Relaxed structures from a DFT study of these cases:
- SiH2I2 adsorbed on a full inhibitor layer of butanethiol (bound by BuSH → C4H9S* + ½ H2; 5.6 per nm²) on bare TiN(100)
- the reaction [C4H9S]* + SiH2I2 → I* + [C4H9S]SiH2I at a full inhibitor layer of butanethiol (bound by BuSH → C4H9S* + ½ H2; 5.6 per nm²) on bare TiN(100)
- SiH2I2 adsorbed on a full inhibitor layer of butanethiol (bound by BuSH → C4H9S* + ½ H2; 5.6 per nm²), less one molecule per cell, on bare TiN(100)
- the reaction SiH2I2 → SiH2I* + I* at a full inhibitor layer of butanethiol (bound by BuSH → C4H9S* + ½ H2; 5.6 per nm²), less one molecule per cell, on bare TiN(100)
- the reaction [C4H9S]* + SiH2I2 → I* + [C4H9S]SiH2I* at a full inhibitor layer of butanethiol (bound by BuSH → C4H9S* + ½ H2; 5.6 per nm²), less one molecule per cell, on bare TiN(100)

They can include metastable forms and reference structures, such as a clean host or a free molecule. Learned potentials proposed many of the starting structures, and made any amorphous part.

A slab (C40H92I2N80S10SiTi80), relaxed in r2SCAN+rVV10 with the first 80 atoms held:
305
Lattice="13.3585 0 0 0 13.3585 0 0 0 32.5" pbc="T T F"
N 0 0 6
N 6.679 0 6
Ti 4.676 0.668 6
Ti 11.355 0.668 6
N 2.672 1.336 6
N 9.351 1.336 6
Ti 0.668 2.004 6
Ti 7.347 2.004 6
N 5.343 2.672 6
N 12.023 2.672 6
Ti 3.34 3.34 6
Ti 10.019 3.34 6
N 1.336 4.008 6
N 8.015 4.008 6
Ti 6.011 4.676 6
Ti 12.691 4.676 6
N 4.008 5.343 6
N 10.687 5.343 6
Ti 2.004 6.011 6
Ti 8.683 6.011 6
N 0 6.679 6
N 6.679 6.679 6
Ti 4.676 7.347 6
Ti 11.355 7.347 6
N 2.672 8.015 6
N 9.351 8.015 6
Ti 0.668 8.683 6
Ti 7.347 8.683 6
N 5.343 9.351 6
N 12.023 9.351 6
Ti 3.34 10.019 6
Ti 10.019 10.019 6
N 1.336 10.687 6
N 8.015 10.687 6
Ti 6.011 11.355 6
Ti 12.691 11.355 6
N 4.008 12.023 6
N 10.687 12.023 6
Ti 2.004 12.691 6
Ti 8.683 12.691 6
Ti 0 0 8.112
Ti 6.679 0 8.112
N 4.676 0.668 8.112
N 11.355 0.668 8.112
Ti 2.672 1.336 8.112
Ti 9.351 1.336 8.112
N 0.668 2.004 8.112
N 7.347 2.004 8.112
Ti 5.343 2.672 8.112
Ti 12.023 2.672 8.112
N 3.34 3.34 8.112
N 10.019 3.34 8.112
Ti 1.336 4.008 8.112
Ti 8.015 4.008 8.112
N 6.011 4.676 8.112
N 12.691 4.676 8.112
Ti 4.008 5.343 8.112
Ti 10.687 5.343 8.112
N 2.004 6.011 8.112
N 8.683 6.011 8.112
Ti 0 6.679 8.112
Ti 6.679 6.679 8.112
N 4.676 7.347 8.112
N 11.355 7.347 8.112
Ti 2.672 8.015 8.112
Ti 9.351 8.015 8.112
N 0.668 8.683 8.112
N 7.347 8.683 8.112
Ti 5.343 9.351 8.112
Ti 12.023 9.351 8.112
N 3.34 10.019 8.112
N 10.019 10.019 8.112
Ti 1.336 10.687 8.112
Ti 8.015 10.687 8.112
N 6.011 11.355 8.112
N 12.691 11.355 8.112
Ti 4.008 12.023 8.112
Ti 10.687 12.023 8.112
N 2.004 12.691 8.112
N 8.683 12.691 8.112
Ti 4.665 0.662 10.235
Ti 11.372 0.676 10.238
Ti 0.656 1.991 10.241
Ti 7.362 2.014 10.225
Ti 3.344 3.34 10.224
Ti 10.014 3.325 10.228
Ti 5.996 4.666 10.238
Ti 12.701 4.666 10.233
N 10.687 5.339 10.244
Ti 1.988 6.003 10.237
Ti 8.675 6.022 10.213
Ti 4.689 7.351 10.226
Ti 11.345 7.356 10.222
Ti 0.68 8.686 10.227
Ti 7.333 8.679 10.231
Ti 3.327 10.01 10.235
Ti 10.028 10.026 10.22
Ti 12.682 11.344 10.238
Ti 6.029 11.363 10.224
Ti 2.017 12.695 10.227
Ti 8.681 12.692 10.211
N 6.674 0.013 10.265
N 2.668 1.34 10.264
N 9.361 1.33 10.274
N 5.347 2.662 10.275
N 12.021 2.673 10.265
N 1.336 3.994 10.277
N 8.011 4.017 10.268
N 3.999 5.35 10.268
N 6.677 6.67 10.268
N 13.349 6.68 10.266
N 2.675 8.002 10.27
N 9.342 8.026 10.26
N 12.029 9.344 10.267
N 5.338 9.36 10.266
N 1.332 10.693 10.266
N 8.021 10.678 10.27
N 4.015 12.011 10.272
N 10.69 12.031 10.267
N 0.005 13.345 10.278
N 7.413 2.045 12.245
N 3.387 3.371 12.246
Ti 10.691 5.333 12.248
N 8.734 6.047 12.24
N 10.079 10.049 12.247
N 8.634 12.676 12.193
N 4.618 0.632 12.295
N 11.407 0.681 12.313
N 0.623 1.968 12.305
N 9.988 3.339 12.316
N 5.943 4.643 12.304
N 12.701 4.692 12.341
N 1.923 5.973 12.284
N 11.278 7.321 12.263
N 4.735 7.376 12.262
N 0.726 8.709 12.268
N 7.282 8.656 12.29
N 3.274 9.983 12.293
N 12.626 11.32 12.307
N 6.084 11.394 12.257
N 2.067 12.718 12.257
Ti 6.677 0.032 12.389
Ti 2.676 1.347 12.399
Ti 9.38 1.32 12.375
Ti 5.353 2.651 12.389
Ti 12.017 2.676 12.395
Ti 1.332 3.972 12.357
Ti 8.011 4.033 12.386
Ti 3.996 5.364 12.376
Ti 6.697 6.65 12.379
Ti 13.343 6.681 12.373
Ti 2.681 7.991 12.372
Ti 9.335 8.038 12.371
Ti 12.034 9.317 12.369
Ti 5.344 9.369 12.375
Ti 1.332 10.701 12.384
Ti 8.038 10.667 12.39
Ti 4.031 11.996 12.374
Ti 10.689 12.04 12.388
Ti 0.013 13.332 12.376
S 6.346 1.425 14.491
S 7.635 5.437 14.515
S 3.547 6.737 14.501
S 12.898 8.015 14.495
S 8.978 9.412 14.493
S 4.985 10.737 14.5
S 1.025 12.033 14.527
S 9.537 12.992 14.478
S 2.501 2.621 14.555
H 1.353 5.891 15.074
H 10.703 7.163 15.066
I 11.631 3.264 15.153
H 5.491 4.532 15.161
H 6.803 8.648 15.204
H 4.274 0.51 15.34
H 2.841 9.909 15.251
H 12.283 11.208 15.408
H 0.593 1.54 15.564
C 2.289 6.051 15.621
C 11.652 7.283 15.603
C 6.418 4.776 15.694
C 7.773 8.782 15.694
C 3.827 10.032 15.712
C 5.273 0.681 15.754
C 13.307 11.281 15.792
C 1.595 1.807 15.908
H 2.651 5.069 15.931
H 12.004 6.284 15.875
H 0.302 10.257 15.943
H 8.118 7.794 16.004
H 4.197 9.033 15.958
H 5.707 13.063 15.983
H 2.122 0.875 16.129
H 6.834 3.842 16.076
H 10.998 0.566 16.198
C 10.194 13.187 16.162
H 5.742 6.684 16.422
H 10.594 12.208 16.44
H 1.589 7.887 16.489
H 11.047 9.12 16.531
H 7.201 10.665 16.562
H 3.286 11.863 16.692
H 4.715 2.494 16.756
C 6.153 5.755 16.828
C 2.075 6.964 16.82
C 11.477 8.159 16.834
H 8.15 12.979 16.782
H 8.773 1.252 16.941
H 0.939 3.596 16.88
C 7.66 9.724 16.886
H 12.919 13.056 16.947
C 5.227 1.557 16.997
C 3.755 10.908 16.953
C 9.033 0.197 17.084
C 1.528 2.707 17.129
C 0.009 12.07 17.093
H 3.051 7.252 17.223
H 8.665 9.976 17.247
H 6.251 1.822 17.288
H 7.104 6.004 17.312
H 12.465 8.377 17.254
H 4.773 11.143 17.283
H 2.537 3.055 17.383
H 4.246 4.925 17.387
H 1.058 12.251 17.353
H 0.28 6.001 17.527
H 9.613 7.31 17.521
H 5.853 8.845 17.653
H 1.981 10.004 17.764
H 3.515 0.609 17.893
C 5.198 5.178 17.867
C 1.259 6.3 17.923
C 10.614 7.52 17.916
C 6.854 9.101 18.02
H 11.652 11.106 17.969
H 13.257 1.692 18.089
C 2.998 10.242 18.094
C 4.541 0.871 18.171
H 5.606 4.23 18.234
H 1.758 5.373 18.222
H 11.038 6.545 18.183
C 0.914 2.017 18.341
H 11.293 2.802 18.331
H 7.32 8.15 18.305
H 3.47 9.28 18.324
C 12.681 11.354 18.251
H 13.177 10.392 18.426
H 5.047 13.28 18.378
H 1.475 1.105 18.571
C 9.327 13.269 18.551
H 4.488 7.055 18.7
H 9.647 12.224 18.653
S 8.62 3.852 18.771
H 10.173 0.519 18.888
H 0.597 8.134 18.886
H 10.099 9.377 18.916
C 4.947 6.123 19.035
H 6.255 10.944 18.989
C 1.08 7.189 19.146
H 7.265 12.935 19.107
C 10.522 8.398 19.157
C 6.741 9.999 19.241
H 2.507 12.073 19.151
H 4.024 2.678 19.251
C 8.121 0.164 19.444
H 7.837 1.217 19.415
C 4.532 1.727 19.429
Si 10.621 3.571 19.398
H 0.273 3.81 19.38
C 2.951 11.096 19.353
H 12.194 13.139 19.384
H 5.881 6.393 19.533
C 12.678 12.172 19.535
C 0.877 2.918 19.567
H 2.046 7.431 19.597
H 11.513 8.57 19.587
H 7.727 10.238 19.648
H 11.341 4.832 19.685
H 3.955 11.27 19.746
H 5.552 1.951 19.752
H 1.881 3.259 19.834
H 4.283 5.675 19.78
H 0.468 6.7 19.908
H 9.897 7.948 19.929
H 0.336 12.366 19.883
H 8.102 6.486 20.008
H 6.154 9.526 20.033
H 6.76 4.374 20.119
H 2.361 10.617 20.138
H 4.021 1.225 20.254
C 7.829 4.387 20.337
H 12.142 11.657 20.335
H 0.459 2.402 20.432
H 8.326 13.257 20.483
C 8.273 5.758 20.809
H 9.354 5.754 20.99
H 8.023 3.621 21.091
I 10.738 2.321 21.523
H 7.768 8.33 21.734
H 6.472 6.179 21.908
C 7.554 6.201 22.078
C 7.983 7.595 22.513
H 9.058 7.628 22.709
H 7.755 5.479 22.877
H 7.468 7.91 23.421

A slab (C36H81IN80S9Ti80), relaxed in r2SCAN+rVV10 with the first 80 atoms held:
287
Lattice="13.3585 0 0 0 13.3585 0 0 0 32.5" pbc="T T F"
N 0 0 6
N 6.679 0 6
Ti 4.676 0.668 6
Ti 11.355 0.668 6
N 2.672 1.336 6
N 9.351 1.336 6
Ti 0.668 2.004 6
Ti 7.347 2.004 6
N 5.343 2.672 6
N 12.023 2.672 6
Ti 3.34 3.34 6
Ti 10.019 3.34 6
N 1.336 4.008 6
N 8.015 4.008 6
Ti 6.011 4.676 6
Ti 12.691 4.676 6
N 4.008 5.343 6
N 10.687 5.343 6
Ti 2.004 6.011 6
Ti 8.683 6.011 6
N 0 6.679 6
N 6.679 6.679 6
Ti 4.676 7.347 6
Ti 11.355 7.347 6
N 2.672 8.015 6
N 9.351 8.015 6
Ti 0.668 8.683 6
Ti 7.347 8.683 6
N 5.343 9.351 6
N 12.023 9.351 6
Ti 3.34 10.019 6
Ti 10.019 10.019 6
N 1.336 10.687 6
N 8.015 10.687 6
Ti 6.011 11.355 6
Ti 12.691 11.355 6
N 4.008 12.023 6
N 10.687 12.023 6
Ti 2.004 12.691 6
Ti 8.683 12.691 6
Ti 0 0 8.112
Ti 6.679 0 8.112
N 4.676 0.668 8.112
N 11.355 0.668 8.112
Ti 2.672 1.336 8.112
Ti 9.351 1.336 8.112
N 0.668 2.004 8.112
N 7.347 2.004 8.112
Ti 5.343 2.672 8.112
Ti 12.023 2.672 8.112
N 3.34 3.34 8.112
N 10.019 3.34 8.112
Ti 1.336 4.008 8.112
Ti 8.015 4.008 8.112
N 6.011 4.676 8.112
N 12.691 4.676 8.112
Ti 4.008 5.343 8.112
Ti 10.687 5.343 8.112
N 2.004 6.011 8.112
N 8.683 6.011 8.112
Ti 0 6.679 8.112
Ti 6.679 6.679 8.112
N 4.676 7.347 8.112
N 11.355 7.347 8.112
Ti 2.672 8.015 8.112
Ti 9.351 8.015 8.112
N 0.668 8.683 8.112
N 7.347 8.683 8.112
Ti 5.343 9.351 8.112
Ti 12.023 9.351 8.112
N 3.34 10.019 8.112
N 10.019 10.019 8.112
Ti 1.336 10.687 8.112
Ti 8.015 10.687 8.112
N 6.011 11.355 8.112
N 12.691 11.355 8.112
Ti 4.008 12.023 8.112
Ti 10.687 12.023 8.112
N 2.004 12.691 8.112
N 8.683 12.691 8.112
Ti 4.664 0.662 10.235
Ti 11.366 0.672 10.237
Ti 0.658 1.992 10.238
Ti 7.36 2.011 10.227
Ti 3.349 3.345 10.223
Ti 10.006 3.329 10.233
Ti 5.999 4.669 10.238
Ti 12.701 4.677 10.229
Ti 1.989 6.003 10.237
Ti 8.686 6.018 10.222
Ti 11.342 7.346 10.231
Ti 4.688 7.352 10.225
Ti 0.679 8.687 10.225
Ti 7.333 8.676 10.233
Ti 3.326 10.011 10.235
Ti 10.029 10.026 10.221
Ti 12.681 11.346 10.236
Ti 6.026 11.363 10.225
Ti 2.015 12.694 10.224
Ti 8.674 12.692 10.22
N 6.673 0.012 10.27
N 2.668 1.342 10.263
N 9.358 1.329 10.271
N 5.348 2.663 10.272
N 12.019 2.675 10.261
N 1.338 3.996 10.273
N 8.01 4.017 10.271
N 10.689 5.336 10.257
N 4.001 5.352 10.267
N 6.68 6.67 10.269
N 13.351 6.686 10.267
N 2.675 8.004 10.269
N 9.344 8.024 10.265
N 12.027 9.342 10.267
N 5.338 9.361 10.267
N 1.33 10.694 10.265
N 8.02 10.677 10.267
N 4.013 12.012 10.27
N 10.685 12.032 10.268
N 0.003 13.348 10.274
N 3.395 3.374 12.246
N 8.735 6.046 12.248
N 10.081 10.047 12.241
N 8.632 12.658 12.223
N 4.61 0.632 12.29
N 11.409 0.686 12.317
N 0.612 1.968 12.297
N 7.409 2.039 12.261
Ti 12.015 2.673 12.347
N 9.976 3.323 12.298
N 5.944 4.645 12.302
N 12.726 4.696 12.285
Ti 10.704 5.321 12.31
N 1.929 5.976 12.291
N 11.285 7.32 12.284
N 4.735 7.379 12.257
N 0.727 8.712 12.258
N 7.281 8.654 12.295
N 3.271 9.985 12.292
N 12.622 11.322 12.298
N 6.079 11.39 12.259
N 2.065 12.719 12.258
Ti 6.666 0.032 12.392
Ti 9.364 1.32 12.397
Ti 2.667 1.353 12.379
Ti 5.351 2.656 12.387
Ti 1.336 3.982 12.369
Ti 8.007 4.036 12.387
Ti 3.998 5.366 12.376
Ti 6.696 6.657 12.383
Ti 13.345 6.694 12.376
Ti 2.683 7.993 12.373
Ti 9.339 8.036 12.377
Ti 12.032 9.323 12.373
Ti 5.338 9.374 12.376
Ti 1.327 10.706 12.378
Ti 8.034 10.662 12.377
Ti 4.026 11.998 12.374
Ti 10.687 12.057 12.37
Ti 0.013 13.333 12.377
S 6.245 1.456 14.502
S 2.37 2.713 14.513
S 7.622 5.46 14.523
S 3.584 6.754 14.506
S 12.928 8.091 14.508
S 8.982 9.463 14.484
S 4.944 10.765 14.505
S 0.95 12.081 14.517
S 9.548 13.202 14.51
I 11.494 3.843 15.011
H 1.403 5.92 15.134
H 10.754 7.221 15.108
H 4.11 0.577 15.239
H 5.455 4.636 15.212
H 6.808 8.726 15.236
H 2.781 9.932 15.196
H 0.307 1.773 15.336
H 12.124 11.378 15.307
C 11.697 7.384 15.643
C 5.082 0.757 15.713
C 6.411 4.813 15.717
C 2.352 6.076 15.66
C 7.779 8.89 15.716
C 3.748 10.077 15.69
C 13.136 11.387 15.729
H 11.211 1.074 15.79
C 1.291 1.969 15.773
H 12.076 6.402 15.927
H 0.066 10.345 15.892
C 10.296 0.525 16.023
H 1.726 1 16.031
H 8.988 2.223 16.013
H 6.789 3.844 16.049
H 2.718 5.092 15.963
H 4.12 9.089 15.972
H 5.493 13.143 15.997
H 8.129 7.923 16.084
H 7.258 10.843 16.446
H 5.84 6.718 16.537
H 1.736 7.938 16.532
H 4.48 2.607 16.626
H 10.998 9.177 16.606
H 3.152 11.924 16.611
C 9.273 1.425 16.706
H 0.695 3.805 16.696
H 10.551 13.031 16.659
C 7.672 9.909 16.843
H 8.36 0.846 16.894
C 4.95 1.665 16.928
C 6.238 5.762 16.895
C 2.169 6.989 16.862
C 11.479 8.233 16.882
C 3.614 10.977 16.91
H 12.823 13.188 16.858
C 1.17 2.866 16.993
C 13.185 12.172 17.031
H 8.679 10.147 17.206
H 5.952 1.917 17.293
H 7.221 5.974 17.334
H 3.152 7.22 17.287
H 12.451 8.487 17.319
H 4.613 11.22 17.286
H 2.17 3.119 17.362
H 0.869 12.274 17.352
H 4.333 4.994 17.536
H 0.311 6.12 17.517
H 9.678 7.213 17.479
H 5.813 9.178 17.643
H 3.148 0.775 17.7
H 12.764 1.871 17.684
H 1.795 10.106 17.662
H 10.704 2.583 17.813
H 11.36 11.315 17.793
H 8.537 3.819 17.887
C 1.294 6.361 17.94
C 10.641 7.495 17.922
C 9.77 2.046 18.006
C 5.321 5.19 17.97
C 6.823 9.407 18.004
C 2.805 10.325 18.025
C 4.155 1.018 18.057
C 0.356 2.216 18.104
C 12.379 11.515 18.146
H 1.732 5.405 18.243
H 11.138 6.551 18.177
H 4.619 0.062 18.32
H 5.708 4.219 18.293
H 3.251 9.355 18.271
H 7.234 8.459 18.37
H 12.811 10.534 18.373
H 0.874 1.318 18.461
C 8.749 3.011 18.594
H 10.003 1.257 18.731
H 7.805 2.502 18.81
H 6.352 11.369 18.804
H 12.87 4.028 18.934
H 4.805 7.093 18.885
H 0.687 8.213 18.904
H 9.907 9.257 18.954
H 3.596 2.856 19.074
C 6.753 10.41 19.146
H 2.302 12.161 19.076
C 5.184 6.109 19.176
C 1.129 7.248 19.167
C 10.417 8.318 19.184
H 11.88 13.336 19.21
C 4.062 1.893 19.299
C 0.074 3.153 19.27
C 2.734 11.179 19.284
C 12.329 12.361 19.411
H 9.106 3.463 19.522
H 2.095 7.449 19.637
H 7.748 10.602 19.556
H 5.055 2.099 19.708
H 1.001 3.509 19.727
H 6.152 6.264 19.66
H 11.369 8.569 19.659
H 3.731 11.343 19.7
H 13.333 12.538 19.805
H 4.501 5.694 19.921
H 0.485 6.778 19.913
H 9.811 7.779 19.914
H 12.848 2.655 20.046
H 6.119 10.053 19.96
H 3.472 1.412 20.082
H 2.124 10.701 20.054
H 11.744 11.875 20.193

A molecule (C4H11ISSi), relaxed in r2SCAN+rVV10:
18
C4H11ISSi
C -1.228 1.624 2.04
C -1.314 0.505 1.01
C -0.266 0.652 -0.088
C -0.352 -0.474 -1.103
S 0.916 -0.322 -2.43
H -0.246 1.638 2.517
H -1.382 2.598 1.572
H -1.979 1.506 2.822
H -2.314 0.489 0.562
H -1.182 -0.463 1.505
H -0.392 1.612 -0.6
H 0.734 0.665 0.353
H -1.315 -0.47 -1.617
H -0.245 -1.448 -0.621
Si 2.285 -1.797 -1.817
H 3.374 -1.809 -2.814
H 1.636 -3.121 -1.695
I 3.272 -1.385 0.404

A slab (C36H83I2N80S9SiTi80), relaxed in r2SCAN+rVV10 with the first 80 atoms held:
291
Lattice="13.3585 0 0 0 13.3585 0 0 0 30" pbc="T T F"
N 0 0 6
N 6.679 0 6
Ti 4.676 0.668 6
Ti 11.355 0.668 6
N 2.672 1.336 6
N 9.351 1.336 6
Ti 0.668 2.004 6
Ti 7.347 2.004 6
N 5.343 2.672 6
N 12.023 2.672 6
Ti 3.34 3.34 6
Ti 10.019 3.34 6
N 1.336 4.008 6
N 8.015 4.008 6
Ti 6.011 4.676 6
Ti 12.691 4.676 6
N 4.008 5.343 6
N 10.687 5.343 6
Ti 2.004 6.011 6
Ti 8.683 6.011 6
N 0 6.679 6
N 6.679 6.679 6
Ti 4.676 7.347 6
Ti 11.355 7.347 6
N 2.672 8.015 6
N 9.351 8.015 6
Ti 0.668 8.683 6
Ti 7.347 8.683 6
N 5.343 9.351 6
N 12.023 9.351 6
Ti 3.34 10.019 6
Ti 10.019 10.019 6
N 1.336 10.687 6
N 8.015 10.687 6
Ti 6.011 11.355 6
Ti 12.691 11.355 6
N 4.008 12.023 6
N 10.687 12.023 6
Ti 2.004 12.691 6
Ti 8.683 12.691 6
Ti 0 0 8.112
Ti 6.679 0 8.112
N 4.676 0.668 8.112
N 11.355 0.668 8.112
Ti 2.672 1.336 8.112
Ti 9.351 1.336 8.112
N 0.668 2.004 8.112
N 7.347 2.004 8.112
Ti 5.343 2.672 8.112
Ti 12.023 2.672 8.112
N 3.34 3.34 8.112
N 10.019 3.34 8.112
Ti 1.336 4.008 8.112
Ti 8.015 4.008 8.112
N 6.011 4.676 8.112
N 12.691 4.676 8.112
Ti 4.008 5.343 8.112
Ti 10.687 5.343 8.112
N 2.004 6.011 8.112
N 8.683 6.011 8.112
Ti 0 6.679 8.112
Ti 6.679 6.679 8.112
N 4.676 7.347 8.112
N 11.355 7.347 8.112
Ti 2.672 8.015 8.112
Ti 9.351 8.015 8.112
N 0.668 8.683 8.112
N 7.347 8.683 8.112
Ti 5.343 9.351 8.112
Ti 12.023 9.351 8.112
N 3.34 10.019 8.112
N 10.019 10.019 8.112
Ti 1.336 10.687 8.112
Ti 8.015 10.687 8.112
N 6.011 11.355 8.112
N 12.691 11.355 8.112
Ti 4.008 12.023 8.112
Ti 10.687 12.023 8.112
N 2.004 12.691 8.112
N 8.683 12.691 8.112
Ti 4.695 0.656 10.212
Ti 11.374 0.671 10.217
N 2.678 1.336 10.234
Ti 0.653 1.997 10.208
Ti 7.363 2.023 10.239
Ti 10.023 3.321 10.246
Ti 5.997 4.662 10.244
Ti 12.701 4.685 10.221
N 10.681 5.347 10.239
Ti 1.982 6.004 10.239
Ti 8.664 6.024 10.209
Ti 4.681 7.335 10.238
Ti 11.338 7.373 10.219
Ti 0.678 8.689 10.224
Ti 7.329 8.678 10.235
Ti 3.332 10 10.231
Ti 10.024 10.034 10.22
Ti 12.677 11.344 10.23
Ti 6.027 11.357 10.221
Ti 2.018 12.666 10.202
Ti 8.675 12.699 10.243
N 6.686 0.012 10.267
N 9.361 1.331 10.278
N 5.342 2.666 10.273
N 12.026 2.68 10.26
Ti 3.339 3.361 10.255
N 1.329 4.001 10.274
N 8.016 4.015 10.276
N 3.994 5.346 10.282
N 6.672 6.669 10.273
N 13.344 6.692 10.265
N 2.673 7.999 10.273
N 9.337 8.032 10.261
N 5.335 9.352 10.269
N 12.025 9.351 10.264
N 1.331 10.685 10.263
N 8.019 10.684 10.268
N 4.019 12.005 10.257
N 10.683 12.036 10.268
N 0.012 13.341 10.26
N 4.624 0.62 12.249
N 11.445 0.694 12.247
Ti 2.692 1.334 12.213
N 0.714 1.935 12.239
Ti 10.678 5.349 12.221
N 8.725 6.056 12.238
N 2.079 12.699 12.223
N 7.421 2.039 12.294
N 5.942 4.641 12.311
N 12.651 4.744 12.287
N 1.909 5.981 12.297
N 11.276 7.341 12.277
N 4.725 7.371 12.275
N 0.718 8.709 12.265
N 7.277 8.653 12.294
N 3.274 9.98 12.292
N 10.074 10.058 12.254
N 12.63 11.329 12.297
N 6.072 11.385 12.255
N 8.619 12.667 12.296
Ti 6.669 0.039 12.368
Ti 9.39 1.335 12.388
Ti 5.348 2.664 12.386
Ti 12.062 2.666 12.372
N 3.326 3.327 12.443
N 10.037 3.346 12.421
Ti 1.276 4 12.366
Ti 8.023 4.026 12.393
Ti 3.972 5.335 12.401
Ti 6.692 6.645 12.379
Ti 13.324 6.723 12.367
Ti 2.685 7.981 12.374
Ti 9.326 8.061 12.367
Ti 12.032 9.338 12.376
Ti 5.335 9.366 12.378
Ti 1.332 10.706 12.371
Ti 8.024 10.68 12.374
Ti 4.032 11.979 12.356
Ti 10.681 12.054 12.376
Ti 0.035 13.317 12.364
S 10.281 0.118 14.493
S 6.078 1.46 14.527
S 13.323 2.996 14.524
S 7.681 5.413 14.544
S 3.586 6.7 14.536
S 12.907 8.16 14.545
S 8.917 9.493 14.512
S 4.928 10.785 14.513
S 0.976 12.164 14.491
H 3.956 0.343 14.758
H 12.035 4.976 14.927
H 1.373 5.938 15.126
H 8.061 12.752 15.143
H 5.538 4.562 15.232
H 10.686 7.453 15.216
H 6.737 8.692 15.182
H 2.751 9.962 15.167
H 12.146 11.445 15.203
H 10.411 3.181 15.252
C 4.618 0.89 15.444
H 3.535 2.751 15.375
C 12.318 4.115 15.544
C 6.491 4.731 15.744
C 2.322 6.028 15.666
C 11.643 7.591 15.731
C 7.694 8.846 15.694
C 3.705 10.115 15.683
C 13.108 11.596 15.705
C 9.012 12.912 15.662
H 2.639 5.023 15.957
H 8.052 7.863 16.01
H 4.068 9.13 15.99
H 9.338 11.944 16.049
C 3.858 2.017 16.127
C 11.085 3.4 16.087
H 6.869 3.753 16.055
H 11.965 6.618 16.102
H 0.084 10.621 16.066
H 4.964 0.155 16.176
H 1.986 0.964 16.18
H 12.651 0.203 16.441
H 8.462 1.506 16.362
H 12.954 4.485 16.352
H 11.393 2.427 16.486
H 11.082 9.5 16.549
H 7.106 10.731 16.541
H 5.921 6.616 16.601
H 1.857 7.922 16.551
H 3.074 11.972 16.552
C 8.868 0.577 16.778
H 4.526 2.547 16.813
H 1.513 3.328 16.842
H 10.116 5.189 16.814
C 12.976 12.595 16.844
C 2.641 1.491 16.881
C 6.301 5.647 16.942
C 2.17 6.928 16.885
C 11.496 8.551 16.903
C 7.532 9.781 16.883
C 3.533 11.036 16.883
H 9.863 0.818 17.169
C 10.338 4.177 17.17
H 9.366 3.697 17.326
H 12.491 8.769 17.31
H 8.521 10.01 17.298
H 4.52 11.291 17.287
H 0.604 12.76 17.294
H 7.274 5.833 17.415
H 0.181 6.342 17.437
H 3.149 7.049 17.363
H 4.361 4.901 17.494
H 11.021 11.954 17.467
H 2.973 0.751 17.619
C 1.861 2.596 17.573
H 9.622 7.759 17.612
H 5.662 8.968 17.571
H 1.696 10.167 17.589
H 6.985 13.24 17.565
C 7.997 0.097 17.929
C 1.169 6.396 17.905
C 12.005 12.122 17.919
C 5.339 5.053 17.967
C 10.62 7.974 18.01
C 6.656 9.186 17.98
C 2.689 10.41 17.987
H 0.978 2.209 18.089
H 1.435 5.37 18.184
H 2.483 3.123 18.304
H 5.689 4.055 18.258
H 11.034 7.01 18.327
H 7.071 8.221 18.291
H 3.135 9.455 18.288
H 12.333 11.149 18.301
H 8.393 12.507 18.31
H 12.061 4.716 18.403
C 11.088 4.225 18.496
H 11.597 0.743 18.707
H 7.46 2.044 18.721
H 11.274 3.213 18.869
H 0.826 8.29 18.91
H 10.114 9.875 18.933
H 6.124 11.076 18.913
H 2.075 12.263 18.935
H 4.831 6.92 18.954
C 7.947 1.122 19.053
C 11.885 13.111 19.069
C 5.178 5.915 19.211
C 1.084 7.258 19.158
C 10.511 8.897 19.217
C 6.528 10.099 19.192
C 2.549 11.315 19.204
H 10.523 4.761 19.261
H 8.956 1.385 19.383
H 3.528 11.547 19.633
H 12.841 13.219 19.588
H 6.128 6.023 19.74
H 2.041 7.274 19.687
H 11.493 9.062 19.67
H 7.503 10.27 19.656
H 0.325 6.882 19.848
H 11.142 12.792 19.804
H 7.406 0.743 19.922
H 4.456 5.478 19.906
H 5.869 9.669 19.95
H 9.855 8.478 19.983
H 1.942 10.848 19.984
H 1.437 0.991 20.265
I 4.571 1.681 20.441
Si 2.262 1.751 21.222
I 1.407 4.031 21.35
H 2.21 1.16 22.573
